Relaxed point defects in CoAsS (P213)

Each is one defect in a periodic cell, named by the atoms that it adds and removes. Nearby atoms may have rearranged, and its site needn't be the most stable one. Unless it was free, the lattice is the bulk crystal's, which may come from another functional.

Co in place of one As atom (As15Co17S16, charge +1, atomic moments summing to 1.1 μB), loosely relaxed in r2SCAN:
48
Lattice="5.5606 -5.5606 -5.5606 5.5606 5.5606 -5.5606 5.5606 -5.5606 5.5606" pbc="T T T"
S 8.988 -2.13 -7.72
As 10.442 0.657 -7.672
S 7.67 -4.915 -6.202
As 11.773 -2.12 -6.246
S 7.671 0.645 -6.228
Co 8.381 -2.823 -5.628
Co 13.926 -2.828 -5.614
Co 8.352 2.726 -5.608
Co 5.583 -5.534 -5.534
Co 11.141 -5.538 -5.534
Co 5.58 0.022 -5.535
S 4.925 -3.461 -4.918
S 10.459 -3.467 -4.921
As 9.004 -0.674 -4.912
S 11.769 -6.232 -3.451
As 13.233 -3.465 -3.468
S 6.213 -0.675 -3.457
As 7.655 2.098 -3.466
S 6.224 -6.193 -3.45
Co 7.685 -3.355 -3.446
S 11.762 -0.674 -3.447
Co 13.854 -5.609 -2.759
Co 11.06 -2.766 -2.846
Co 5.501 -2.75 -2.803
Co 8.288 -0.058 -2.768
Co 5.518 2.807 -2.833
Co 8.32 -5.615 -2.728
S 8.933 -2.168 -2.178
S 8.999 -7.706 -2.13
As 10.456 -4.907 -2.11
S 3.407 -2.14 -2.122
As 10.436 0.646 -2.121
As 4.887 0.655 -2.12
As 11.776 -7.674 -0.684
S 7.664 -4.914 -0.664
As 6.198 -2.115 -0.669
As 11.762 -2.12 -0.682
S 7.676 0.645 -0.676
Co 8.346 -2.844 -0.064
Co 5.582 -5.537 0.028
S 4.886 -3.457 0.648
S 10.45 -3.457 0.634
As 8.998 -0.686 0.647
As 8.998 -6.243 0.657
As 3.434 -0.685 0.668
As 7.66 -3.469 2.109
Co 5.512 -2.75 2.727
Co 8.3 -5.611 2.812

Co in place of one As atom (As15Co17S16, charge -1, atomic moments summing to 1 μB), loosely relaxed in r2SCAN:
48
Lattice="5.5606 -5.5606 -5.5606 5.5606 5.5606 -5.5606 5.5606 -5.5606 5.5606" pbc="T T T"
S 8.995 -2.126 -7.729
S 7.673 -4.894 -6.198
As 11.768 -2.122 -6.248
S 7.678 0.653 -6.23
Co 8.363 -2.801 -5.656
Co 13.923 -2.84 -5.61
Co 8.346 2.736 -5.605
Co 5.585 -5.528 -5.528
Co 11.141 -5.537 -5.541
Co 5.576 0.027 -5.542
S 4.91 -3.453 -4.903
S 10.432 -3.453 -4.921
As 8.994 -0.683 -4.908
S 11.763 -6.237 -3.451
As 13.225 -3.465 -3.463
S 6.211 -0.713 -3.459
As 7.658 2.083 -3.466
S 6.223 -6.207 -3.444
Co 7.664 -3.376 -3.386
S 11.767 -0.672 -3.446
Co 13.862 -5.608 -2.768
Co 11.088 -2.759 -2.834
Co 5.453 -2.747 -2.823
Co 8.298 -0.049 -2.764
Co 5.522 2.807 -2.842
Co 8.313 -5.659 -2.728
S 9.011 -2.145 -2.152
S 8.998 -7.73 -2.124
As 4.889 -4.885 -2.121
As 10.444 -4.902 -2.125
S 3.388 -2.117 -2.127
As 10.44 0.644 -2.118
As 4.892 0.651 -2.13
As 11.773 -7.672 -0.677
S 7.672 -4.918 -0.677
As 6.207 -2.128 -0.703
As 11.772 -2.113 -0.685
S 7.676 0.642 -0.672
Co 8.36 -2.845 -0.053
Co 5.578 -5.532 0.028
S 10.459 -3.453 0.633
S 4.892 -3.447 0.645
As 8.999 -0.693 0.65
As 8.993 -6.25 0.66
As 3.436 -0.677 0.671
As 7.667 -3.459 2.098
Co 5.516 -2.767 2.738
Co 8.286 -5.607 2.812

Co in place of one S atom (As16Co17S15, charge +1, atomic moments summing to 2.1 μB), relaxed in r2SCAN:
48
Lattice="5.5606 -5.5606 -5.5606 5.5606 5.5606 -5.5606 5.5606 -5.5606 5.5606" pbc="T T T"
Co 8.312 -0.052 -8.309
S 8.999 -2.126 -7.696
S 13.245 -4.891 -6.226
As 11.796 -2.1 -6.243
S 7.685 0.654 -6.217
Co 8.383 -2.812 -5.611
Co 8.379 2.738 -5.617
Co 5.586 -5.529 -5.532
Co 11.165 -5.516 -5.52
Co 5.596 0.05 -5.518
S 10.496 -3.444 -4.918
As 9.017 -0.673 -4.874
S 4.907 2.113 -4.892
As 7.66 -3.484 -3.471
As 13.283 -3.471 -3.477
As 7.662 2.157 -3.477
S 6.219 -6.219 -3.445
S 11.775 -6.215 -3.435
S 6.207 -0.632 -3.449
Co 11.124 -2.744 -2.862
Co 5.532 -2.726 -2.819
Co 8.269 0.006 -2.76
Co 5.524 2.818 -2.819
Co 8.317 -5.613 -2.741
Co 2.752 -0.05 -2.743
S 9.014 -7.683 -2.122
As 4.899 -4.891 -2.11
As 10.445 -4.867 -2.1
S 3.436 -2.13 -2.13
Co 8.984 -2.143 -2.148
As 10.439 0.636 -2.118
As 4.892 0.675 -2.101
As 11.788 -7.661 -0.676
As 6.252 -2.093 -0.681
As 11.758 -2.109 -0.682
S 2.12 0.65 -0.659
S 7.681 -4.913 -0.641
Co 8.386 -8.372 -0.057
Co 5.599 -5.519 0.043
Co 8.371 -2.851 -0.009
S 10.47 -9.003 0.636
S 4.916 -3.438 0.644
As 9.007 -0.681 0.641
As 9.015 -6.235 0.667
As 3.452 -0.678 0.665
S 6.238 -6.221 2.11
As 7.66 -3.467 2.148
Co 5.522 -2.735 2.735

Co in place of one S atom (As16Co17S15, charge +3), loosely relaxed in r2SCAN:
48
Lattice="5.5606 -5.5606 -5.5606 5.5606 5.5606 -5.5606 5.5606 -5.5606 5.5606" pbc="T T T"
S 8.988 -2.137 -7.685
As 11.791 -2.113 -6.256
S 7.672 -4.899 -6.185
S 13.21 -4.869 -6.22
As 6.243 -2.121 -6.228
S 7.684 0.65 -6.214
Co 8.401 -2.805 -5.582
Co 8.382 2.734 -5.605
Co 11.155 -5.52 -5.518
Co 5.592 0.042 -5.518
As 9 -6.215 -4.862
S 4.927 -3.455 -4.916
S 10.5 -3.47 -4.939
As 8.999 -0.685 -4.881
As 13.292 -3.457 -3.47
S 11.784 -0.681 -3.47
S 6.184 -0.611 -3.467
As 7.654 2.159 -3.46
S 6.222 -6.189 -3.45
S 11.774 -6.232 -3.438
As 7.95 -3.174 -3.138
Co 11.115 -2.785 -2.894
Co 5.581 -2.699 -2.802
Co 5.506 2.838 -2.837
Co 8.329 -5.563 -2.685
Co 13.852 -5.626 -2.749
Co 2.731 -0.05 -2.726
Co 8.22 -0.033 -2.741
S 9.005 -7.67 -2.112
As 4.903 -4.88 -2.114
As 10.473 -4.892 -2.099
S 3.449 -2.136 -2.125
As 4.871 0.687 -2.104
Co 9.488 -1.596 -1.61
As 11.786 -2.164 -0.693
As 6.197 -2.105 -0.668
S 7.634 -4.958 -0.615
Co 8.398 -8.379 -0.051
Co 8.32 -2.904 -0.125
Co 5.584 -5.524 0.046
Co 11.112 -0.009 -0.007
S 10.458 -3.47 0.646
S 4.892 -3.444 0.647
As 8.97 -0.66 0.631
As 9.014 -6.247 0.685
As 7.681 -3.47 2.135
Co 5.518 -2.728 2.719
As 4.906 -4.898 3.412

Co in place of one S atom (As16Co17S15, charge +5, atomic moments summing to 4.1 μB), loosely relaxed in r2SCAN:
48
Lattice="5.5606 -5.5606 -5.5606 5.5606 5.5606 -5.5606 5.5606 -5.5606 5.5606" pbc="T T T"
S 8.986 -2.142 -7.682
As 10.428 0.661 -7.663
As 11.79 -2.114 -6.265
S 7.663 -4.93 -6.182
S 7.656 0.633 -6.237
As 6.24 3.367 -6.234
Co 8.402 -2.815 -5.62
Co 8.392 2.704 -5.631
Co 11.154 -5.528 -5.526
Co 5.577 0.031 -5.528
S 10.49 -3.479 -4.964
As 14.506 -6.196 -4.874
S 4.925 -3.453 -4.919
As 9.002 -0.655 -4.918
S 6.199 -6.188 -3.459
S 11.765 -6.232 -3.457
As 13.251 -3.468 -3.483
S 11.791 -0.673 -3.486
S 6.184 -0.628 -3.477
As 7.63 2.15 -3.486
As 8.362 -2.825 -2.892
Co 11.014 -2.777 -2.901
Co 5.489 -2.72 -2.806
Co 8.237 -0.031 -2.783
Co 5.488 2.825 -2.833
Co 8.298 -5.675 -2.714
Co 13.826 -5.624 -2.731
Co 2.737 -0.072 -2.731
S 9.016 -7.687 -2.124
As 10.435 -4.956 -2.097
S 3.442 -2.158 -2.129
As 4.867 0.666 -2.107
Co 9.625 -1.466 -1.467
As 11.79 -7.677 -0.686
As 6.188 -2.116 -0.68
S 7.637 0.669 -0.683
S 7.632 -4.961 -0.64
Co 8.387 -8.386 -0.07
Co 8.328 -2.897 -0.099
Co 11.119 -11.117 0
Co 5.588 -5.532 0.038
S 4.888 -3.455 0.643
As 9.008 -6.252 0.676
S 10.446 -3.482 0.664
As 3.44 -0.701 0.674
As 7.659 -3.474 2.141
Co 5.513 -2.716 2.71
As 4.91 -4.861 3.381

Co in place of one S atom (As16Co17S15, charge -1), relaxed in r2SCAN:
48
Lattice="5.5606 -5.5606 -5.5606 5.5606 5.5606 -5.5606 5.5606 -5.5606 5.5606" pbc="T T T"
Co 11.094 -2.719 -8.379
Co 8.332 -0.04 -8.304
S 9.003 -2.12 -7.677
S 7.684 -4.888 -6.191
S 13.252 -4.891 -6.221
As 6.241 -2.098 -6.212
As 11.804 -2.098 -6.233
S 7.695 0.669 -6.205
Co 8.395 -2.799 -5.581
Co 5.585 -5.526 -5.524
Co 11.166 -5.509 -5.512
Co 5.597 0.054 -5.506
As 9.013 -6.217 -4.873
S 4.929 -3.437 -4.899
S 10.497 -3.433 -4.898
S 4.909 2.122 -4.891
As 9.016 -0.673 -4.847
As 13.281 -3.462 -3.464
As 7.67 2.151 -3.461
S 6.236 -6.194 -3.434
S 11.783 -6.211 -3.417
S 6.22 -0.63 -3.432
As 7.795 -3.348 -3.333
Co 11.143 -2.752 -2.852
Co 11.091 -8.295 -2.798
Co 5.553 -2.714 -2.8
Co 8.27 0.018 -2.76
Co 8.321 -5.582 -2.723
Co 2.746 -0.039 -2.716
S 9.012 -7.667 -2.121
As 4.914 -4.872 -2.102
As 10.444 -4.843 -2.094
S 3.449 -2.122 -2.119
As 10.426 0.635 -2.111
As 4.897 0.689 -2.098
Co 9.078 -2.04 -2.049
As 6.272 -2.091 -0.673
As 11.758 -2.104 -0.687
S 7.69 -4.897 -0.629
Co 8.402 -8.374 -0.046
Co 2.813 -2.797 -0.039
Co 8.363 -2.849 0.012
Co 5.604 -5.512 0.054
As 9.006 -0.693 0.646
As 9.012 -6.232 0.686
S 4.917 -3.425 0.66
S 6.232 -6.221 2.124
As 7.668 -3.46 2.151

Co in place of one S atom (As16Co17S15, charge +2, atomic moments summing to 3.1 μB), relaxed in r2SCAN:
48
Lattice="5.5606 -5.5606 -5.5606 5.5606 5.5606 -5.5606 5.5606 -5.5606 5.5606" pbc="T T T"
Co 11.079 -2.734 -8.383
S 9.002 -2.129 -7.678
As 11.795 -2.102 -6.251
S 7.669 -4.904 -6.19
As 6.242 -2.111 -6.218
S 7.681 0.649 -6.217
Co 8.403 -2.8 -5.573
Co 8.382 2.733 -5.607
Co 11.155 -5.52 -5.523
Co 5.591 0.037 -5.516
As 9.003 -6.222 -4.871
S 4.927 -3.456 -4.913
S 10.504 -3.465 -4.939
As 9.012 -0.669 -4.89
S 4.899 2.085 -4.894
S 6.225 -6.193 -3.45
As 13.289 -3.456 -3.468
S 11.784 -0.666 -3.474
S 6.192 -0.622 -3.46
As 7.661 2.171 -3.461
S 11.77 -6.222 -3.434
As 7.891 -3.266 -3.227
Co 11.095 -2.78 -2.891
Co 11.089 -8.283 -2.828
Co 5.563 -2.709 -2.799
Co 8.234 -0.002 -2.785
Co 8.327 -5.572 -2.707
Co 13.857 -5.608 -2.74
Co 2.74 -0.048 -2.731
As 10.442 0.673 -2.16
S 9.012 -7.672 -2.113
As 4.904 -4.876 -2.115
As 10.451 -4.892 -2.096
S 3.449 -2.13 -2.125
As 4.876 0.678 -2.102
Co 9.487 -1.622 -1.641
As 11.783 -2.157 -0.674
As 6.221 -2.102 -0.674
S 7.654 0.671 -0.671
S 7.657 -4.939 -0.619
Co 8.389 -8.382 -0.048
Co 5.59 -5.524 0.036
Co 8.326 -2.893 -0.036
Co 11.114 0.001 0
S 4.903 -3.438 0.644
As 9.012 -6.248 0.68
As 8.957 -0.678 0.66
As 7.672 -3.46 2.158

Co in place of one S atom (As16Co17S15, charge +4, atomic moments summing to 3.1 μB), loosely relaxed in r2SCAN:
48
Lattice="5.5606 -5.5606 -5.5606 5.5606 5.5606 -5.5606 5.5606 -5.5606 5.5606" pbc="T T T"
S 11.764 -0.652 -9.021
S 8.998 -2.144 -7.672
As 11.8 -2.113 -6.26
S 7.665 -4.924 -6.155
As 6.239 -2.128 -6.229
S 7.667 0.636 -6.238
Co 8.419 -2.791 -5.562
Co 8.383 2.709 -5.62
Co 11.155 -5.526 -5.514
Co 5.589 0.024 -5.53
As 14.513 -6.223 -4.887
S 4.933 -3.467 -4.906
S 10.507 -3.473 -4.938
As 9.032 -0.634 -4.929
As 13.283 -3.467 -3.474
S 6.169 -0.595 -3.473
As 7.637 2.145 -3.483
S 11.778 -6.232 -3.439
As 7.938 -2.632 -3.207
Co 11.062 -2.788 -2.898
Co 5.559 -2.713 -2.788
Co 8.24 -0.044 -2.793
Co 5.501 2.819 -2.828
Co 8.319 -5.732 -2.713
Co 13.844 -5.615 -2.74
Co 2.744 -0.063 -2.723
S 9.037 -7.715 -2.121
As 4.899 -4.891 -2.108
As 10.428 -4.945 -2.097
S 3.451 -2.151 -2.125
As 4.86 0.684 -2.077
Co 9.542 -1.591 -1.564
As 11.781 -2.183 -0.681
S 7.649 0.665 -0.677
S 7.657 -4.941 -0.646
As 6.211 -2.107 -0.648
Co 8.398 -8.386 -0.065
Co 5.609 -5.524 0.035
Co 8.328 -2.891 -0.027
Co 11.11 -0.011 0.002
S 4.896 -3.45 0.647
As 9.012 -6.248 0.673
S 10.449 -3.49 0.661
As 3.447 -0.715 0.675
S 6.239 -6.234 2.088
As 7.671 -3.48 2.17
Co 5.523 -2.732 2.728
As 4.901 -4.898 3.401

Co in place of one S atom (As16Co17S15, charge +6, atomic moments summing to 3.2 μB), loosely relaxed in r2SCAN:
48
Lattice="5.5606 -5.5606 -5.5606 5.5606 5.5606 -5.5606 5.5606 -5.5606 5.5606" pbc="T T T"
S 8.977 -2.139 -7.69
As 10.429 0.664 -7.665
As 11.795 -2.125 -6.262
S 7.655 0.634 -6.234
As 6.24 3.375 -6.211
Co 8.406 -2.818 -5.673
Co 5.565 -5.549 -5.553
Co 8.388 2.699 -5.632
Co 11.161 -5.526 -5.519
Co 5.587 0.036 -5.53
S 10.467 -3.483 -4.964
As 14.507 -6.183 -4.857
S 4.931 -3.446 -4.919
As 9.008 -0.671 -4.938
S 4.894 2.074 -4.889
S 6.2 -6.187 -3.457
S 11.765 -6.229 -3.456
As 13.246 -3.472 -3.481
S 11.791 -0.676 -3.49
S 6.185 -0.631 -3.48
As 7.625 2.139 -3.484
Co 10.983 -2.769 -2.894
As 8.389 -2.803 -2.802
Co 5.469 -2.716 -2.813
Co 8.243 -0.058 -2.782
Co 5.477 2.822 -2.83
Co 8.297 -5.692 -2.714
Co 13.821 -5.628 -2.72
S 9.01 -7.689 -2.132
As 10.426 -4.967 -2.095
S 3.436 -2.159 -2.133
As 4.87 0.661 -2.108
Co 9.65 -1.42 -1.438
As 11.786 -7.671 -0.698
As 6.183 -2.127 -0.693
S 7.63 0.672 -0.672
S 7.637 -4.963 -0.648
S 2.102 0.628 -0.627
Co 8.391 -8.392 -0.073
Co 8.346 -2.893 -0.119
Co 5.594 -5.529 0.041
S 4.88 -3.446 0.639
As 9.018 -6.246 0.671
As 3.44 -0.702 0.67
As 7.656 -3.479 2.123
Co 5.507 -2.712 2.704
Co 8.296 -5.646 2.818
As 4.918 -4.855 3.374

Co in place of one S atom (As16Co17S15, charge -2, atomic moments summing to 3.1 μB), loosely relaxed in r2SCAN:
48
Lattice="5.5606 -5.5606 -5.5606 5.5606 5.5606 -5.5606 5.5606 -5.5606 5.5606" pbc="T T T"
Co 11.092 -2.713 -8.384
Co 8.335 -0.043 -8.306
S 8.992 -2.121 -7.667
S 7.69 -4.89 -6.196
S 13.256 -4.89 -6.23
As 6.238 -2.095 -6.219
As 11.803 -2.096 -6.24
S 7.703 0.669 -6.213
Co 8.385 -2.8 -5.581
Co 5.59 -5.522 -5.519
Co 11.169 -5.508 -5.514
Co 5.598 0.057 -5.51
As 9.014 -6.217 -4.877
S 4.926 -3.434 -4.902
S 10.5 -3.432 -4.905
S 4.91 2.127 -4.896
As 9.015 -0.674 -4.845
As 13.287 -3.468 -3.463
As 7.663 2.164 -3.47
S 6.231 -6.197 -3.433
S 11.781 -6.214 -3.418
S 6.233 -0.637 -3.429
As 7.782 -3.382 -3.35
Co 11.154 -2.745 -2.868
Co 11.078 -8.306 -2.789
Co 5.547 -2.717 -2.81
Co 8.275 0.053 -2.781
Co 8.318 -5.599 -2.729
Co 2.753 -0.039 -2.709
S 9.004 -7.671 -2.118
As 4.914 -4.875 -2.101
As 10.441 -4.842 -2.101
S 3.451 -2.124 -2.124
As 10.424 0.633 -2.108
As 4.903 0.692 -2.102
Co 9.077 -2.024 -1.963
As 6.272 -2.09 -0.679
As 11.766 -2.099 -0.692
S 7.694 -4.897 -0.633
Co 8.398 -8.373 -0.039
Co 8.353 -2.852 0.043
Co 2.821 -2.794 -0.047
Co 5.606 -5.516 0.054
As 9.012 -0.694 0.641
As 9.015 -6.228 0.686
S 4.915 -3.423 0.659
S 6.242 -6.221 2.127
As 7.652 -3.469 2.171

As in place of one Co atom (As17Co15S16, charge +2), loosely relaxed in r2SCAN:
48
Lattice="5.5606 -5.5606 -5.5606 5.5606 5.5606 -5.5606 5.5606 -5.5606 5.5606" pbc="T T T"
Co 11.091 -2.737 -8.374
Co 8.3 -0.031 -8.284
S 9.008 -2.12 -7.684
S 7.834 -4.86 -6.258
As 6.296 3.276 -6.29
S 13.246 -4.893 -6.221
As 6.246 -2.113 -6.246
As 11.786 -2.095 -6.217
S 7.705 0.641 -6.214
Co 8.4 -2.823 -5.6
Co 8.397 2.723 -5.601
Co 11.156 -5.519 -5.515
Co 5.6 0.042 -5.527
S 10.477 -3.444 -4.903
As 9.016 -0.685 -4.898
S 4.905 2.124 -4.905
As 7.681 -3.454 -3.46
As 13.24 -3.448 -3.457
As 7.679 2.105 -3.453
S 11.767 -6.213 -3.433
S 6.232 -0.648 -3.44
S 6.257 -6.257 -3.298
Co 11.085 -2.762 -2.834
Co 5.534 -2.718 -2.826
Co 8.301 -0.044 -2.762
Co 8.311 -5.601 -2.726
Co 2.755 -0.038 -2.743
S 9 -7.675 -2.123
As 4.893 -4.869 -2.106
As 10.449 -4.894 -2.11
S 3.448 -2.115 -2.131
S 8.996 -2.126 -2.13
As 4.915 0.673 -2.107
S 7.684 -4.892 -0.652
As 6.221 -2.096 -0.685
Co 8.352 -2.828 -0.054
As 11.058 -0.067 -0.066
Co 8.378 -8.365 -0.042
Co 5.595 -5.512 0.038
S 4.913 -3.436 0.63
S 10.423 -8.876 0.692
As 9.006 -6.217 0.664
As 3.456 -0.685 0.683
As 8.817 -0.73 0.725
S 6.223 -6.218 2.118
As 7.684 -3.453 2.1
Co 5.541 -2.722 2.714
As 4.85 -4.821 3.258

As in place of one Co atom (As17Co15S16, charge +4, atomic moments summing to 1.8 μB), loosely relaxed in r2SCAN:
48
Lattice="5.5606 -5.5606 -5.5606 5.5606 5.5606 -5.5606 5.5606 -5.5606 5.5606" pbc="T T T"
S 11.822 -0.714 -8.826
Co 8.301 -0.031 -8.282
S 9.007 -2.118 -7.688
As 6.301 3.236 -6.294
S 13.241 -4.885 -6.233
As 11.784 -2.097 -6.206
S 7.706 0.641 -6.215
Co 8.386 -2.842 -5.608
Co 11.159 -5.519 -5.514
Co 5.597 0.045 -5.527
S 10.476 -3.448 -4.898
As 9.016 -0.69 -4.9
As 14.338 -6.287 -4.826
As 7.678 -3.453 -3.455
As 13.237 -3.446 -3.452
As 7.686 2.102 -3.454
S 11.767 -6.207 -3.434
S 6.236 -0.647 -3.443
Co 11.1 -8.278 -2.84
Co 5.529 -2.725 -2.839
Co 11.079 -2.749 -2.834
Co 8.309 -0.05 -2.752
Co 5.533 2.829 -2.837
Co 8.291 -5.608 -2.733
Co 2.74 -0.037 -2.731
S 9.001 -7.676 -2.123
As 4.88 -4.862 -2.092
As 10.441 -4.893 -2.11
S 3.448 -2.115 -2.127
S 8.999 -2.129 -2.133
As 4.926 0.668 -2.104
As 11.808 -7.668 -0.694
S 7.679 -4.883 -0.652
As 6.221 -2.094 -0.69
S 2.3 0.701 -0.711
Co 8.371 -2.822 -0.053
Co 8.379 -8.376 -0.041
Co 5.595 -5.51 0.038
Co 2.843 -2.839 -0.038
As 11.096 -0.04 -0.043
S 4.915 -3.438 0.629
S 10.41 -8.843 0.693
As 9.002 -6.208 0.666
S 10.457 -3.44 0.656
As 3.471 -0.698 0.693
S 6.234 -6.226 2.106
As 7.684 -3.447 2.101
As 4.847 -4.818 3.219

As in place of one Co atom (As17Co15S16, charge +3, atomic moments summing to 0.9 μB), loosely relaxed in r2SCAN:
48
Lattice="5.5606 -5.5606 -5.5606 5.5606 5.5606 -5.5606 5.5606 -5.5606 5.5606" pbc="T T T"
Co 11.089 -2.74 -8.379
Co 8.302 -0.03 -8.284
S 9.007 -2.121 -7.686
As 6.297 3.246 -6.291
S 13.243 -4.89 -6.228
As 11.784 -2.097 -6.216
S 7.707 0.642 -6.218
Co 8.389 -2.83 -5.604
Co 11.161 -5.52 -5.514
Co 5.599 0.044 -5.527
As 9.026 -6.252 -4.866
S 10.478 -3.447 -4.9
As 9.015 -0.686 -4.898
As 7.681 -3.457 -3.459
As 13.235 -3.445 -3.453
As 7.681 2.102 -3.452
S 11.77 -6.205 -3.435
S 6.235 -0.647 -3.441
S 6.262 -6.26 -3.298
Co 5.529 -2.727 -2.841
Co 11.08 -2.749 -2.83
Co 8.303 -0.047 -2.758
Co 8.308 -5.602 -2.722
Co 2.745 -0.041 -2.735
S 9.001 -7.676 -2.123
As 4.894 -4.873 -2.103
As 10.446 -4.891 -2.11
S 3.447 -2.118 -2.128
S 8.994 -2.125 -2.131
As 4.922 0.668 -2.101
As 11.814 -7.677 -0.694
S 7.68 -4.891 -0.651
As 6.22 -2.098 -0.688
S 2.293 0.69 -0.703
Co 8.363 -2.83 -0.052
As 11.067 -0.04 -0.065
Co 8.38 -8.376 -0.039
Co 5.594 -5.513 0.033
Co 2.839 -2.835 -0.036
S 4.913 -3.438 0.628
S 10.406 -8.846 0.693
As 9.003 -6.21 0.669
S 10.459 -3.432 0.659
As 8.8 -0.73 0.73
S 6.224 -6.213 2.109
As 7.683 -3.452 2.102
Co 5.541 -2.717 2.712
As 4.854 -4.816 3.252

As in place of one Co atom (As17Co15S16, charge +1, atomic moments summing to 1 μB), loosely relaxed in r2SCAN:
48
Lattice="5.5606 -5.5606 -5.5606 5.5606 5.5606 -5.5606 5.5606 -5.5606 5.5606" pbc="T T T"
S 11.823 -0.722 -8.832
Co 11.086 -2.751 -8.357
Co 8.298 -0.036 -8.286
S 9.005 -2.122 -7.686
As 6.293 3.293 -6.288
S 13.244 -4.889 -6.218
As 11.777 -2.096 -6.215
S 7.703 0.642 -6.215
Co 8.399 -2.82 -5.608
Co 8.393 2.72 -5.6
Co 11.159 -5.527 -5.514
Co 5.6 0.041 -5.531
S 10.474 -3.447 -4.896
As 9.013 -0.685 -4.898
S 4.906 2.124 -4.903
As 7.67 -3.463 -3.47
As 13.235 -3.448 -3.46
As 7.675 2.102 -3.452
S 11.769 -6.214 -3.431
S 6.233 -0.655 -3.442
Co 11.091 -2.762 -2.834
Co 5.525 -2.716 -2.825
Co 2.783 -0.04 -2.756
Co 8.301 -0.041 -2.766
Co 8.315 -5.604 -2.721
S 9.002 -7.676 -2.125
As 4.894 -4.877 -2.11
As 10.451 -4.889 -2.112
S 3.447 -2.118 -2.13
S 8.99 -2.129 -2.134
As 4.92 0.666 -2.106
As 11.801 -7.677 -0.683
S 7.683 -4.887 -0.656
As 6.221 -2.099 -0.686
S 2.303 0.7 -0.727
Co 8.349 -2.824 -0.051
Co 8.365 -8.347 -0.046
Co 5.588 -5.513 0.038
As 11.083 -0.043 -0.047
S 4.912 -3.436 0.631
S 10.389 -8.848 0.699
As 9.007 -6.212 0.658
As 3.453 -0.683 0.679
As 8.835 -0.724 0.72
S 6.225 -6.215 2.118
As 7.686 -3.459 2.097
Co 5.538 -2.723 2.714
As 4.853 -4.828 3.274

As in place of one Co atom (As17Co15S16, charge +5, atomic moments summing to 0.9 μB), loosely relaxed in r2SCAN:
48
Lattice="5.5606 -5.5606 -5.5606 5.5606 5.5606 -5.5606 5.5606 -5.5606 5.5606" pbc="T T T"
S 11.828 -0.719 -8.825
Co 8.304 -0.028 -8.284
S 9.009 -2.119 -7.688
As 6.305 3.18 -6.298
As 11.785 -2.099 -6.205
S 7.712 0.64 -6.223
Co 8.379 -2.844 -5.611
Co 13.943 -2.829 -5.601
Co 11.16 -5.521 -5.513
Co 5.596 0.051 -5.525
S 10.478 -3.45 -4.896
As 9.019 -0.692 -4.898
As 14.309 -6.292 -4.822
As 7.677 -3.455 -3.455
As 13.234 -3.441 -3.45
As 7.688 2.1 -3.453
S 11.77 -6.199 -3.437
S 6.237 -0.651 -3.443
Co 5.523 -2.737 -2.853
Co 11.1 -8.27 -2.841
Co 11.075 -2.736 -2.825
Co 5.533 2.826 -2.838
Co 8.29 -5.609 -2.732
Co 8.31 -0.054 -2.75
Co 2.732 -0.036 -2.725
S 9.002 -7.677 -2.123
As 4.885 -4.867 -2.087
As 10.436 -4.892 -2.109
S 3.448 -2.116 -2.127
S 8.995 -2.128 -2.134
As 4.934 0.665 -2.099
As 11.817 -7.669 -0.7
S 7.677 -4.884 -0.653
As 6.218 -2.098 -0.694
S 2.31 0.693 -0.716
S 7.676 0.679 -0.681
Co 8.375 -2.825 -0.053
Co 5.597 -5.51 0.037
Co 2.847 -2.836 -0.036
S 4.916 -3.438 0.629
S 10.402 -8.829 0.688
As 9 -6.204 0.671
S 10.446 -3.432 0.664
As 3.477 -0.702 0.7
S 6.237 -6.22 2.099
As 7.682 -3.444 2.104
As 4.849 -4.814 3.214
As 5.545 -5.543 5.527

S in place of one Co atom (As16Co15S17, charge +1), relaxed in r2SCAN:
48
Lattice="5.5606 -5.5606 -5.5606 5.5606 5.5606 -5.5606 5.5606 -5.5606 5.5606" pbc="T T T"
S 11.835 -0.735 -8.796
Co 11.09 -2.751 -8.318
Co 8.326 -0.025 -8.284
S 9.016 -2.109 -7.664
As 6.277 3.308 -6.275
S 13.263 -4.865 -6.205
As 6.24 -2.11 -6.207
As 11.778 -2.083 -6.197
S 7.712 0.665 -6.209
Co 8.402 -2.805 -5.597
Co 11.179 -5.521 -5.493
Co 5.617 0.064 -5.523
As 9.011 -6.212 -4.877
S 10.481 -3.437 -4.872
As 9.018 -0.67 -4.889
S 4.903 2.146 -4.87
As 7.662 -3.465 -3.466
S 11.785 -6.217 -3.41
As 13.245 -3.427 -3.442
S 6.247 -0.645 -3.43
As 7.682 2.118 -3.427
Co 11.108 -8.286 -2.805
Co 5.528 -2.705 -2.807
Co 11.095 -2.748 -2.817
Co 8.314 -0.033 -2.752
Co 8.325 -5.594 -2.703
Co 2.821 -0.032 -2.749
S 9.012 -7.661 -2.101
As 4.922 -4.88 -2.108
As 10.462 -4.879 -2.096
S 3.46 -2.103 -2.114
S 8.986 -2.129 -2.131
As 4.933 0.669 -2.087
As 6.227 -2.088 -0.669
S 2.331 0.709 -0.737
S 7.687 -4.869 -0.636
S 11.011 -0.12 -0.122
Co 8.361 -8.313 -0.027
Co 2.832 -2.803 -0.024
Co 8.36 -2.808 -0.038
Co 5.589 -5.497 0.065
S 10.365 -8.812 0.725
As 9.026 -6.193 0.669
S 4.91 -3.421 0.659
As 8.845 -0.709 0.707
S 6.241 -6.213 2.144
As 7.706 -3.449 2.115
As 4.86 -4.847 3.291
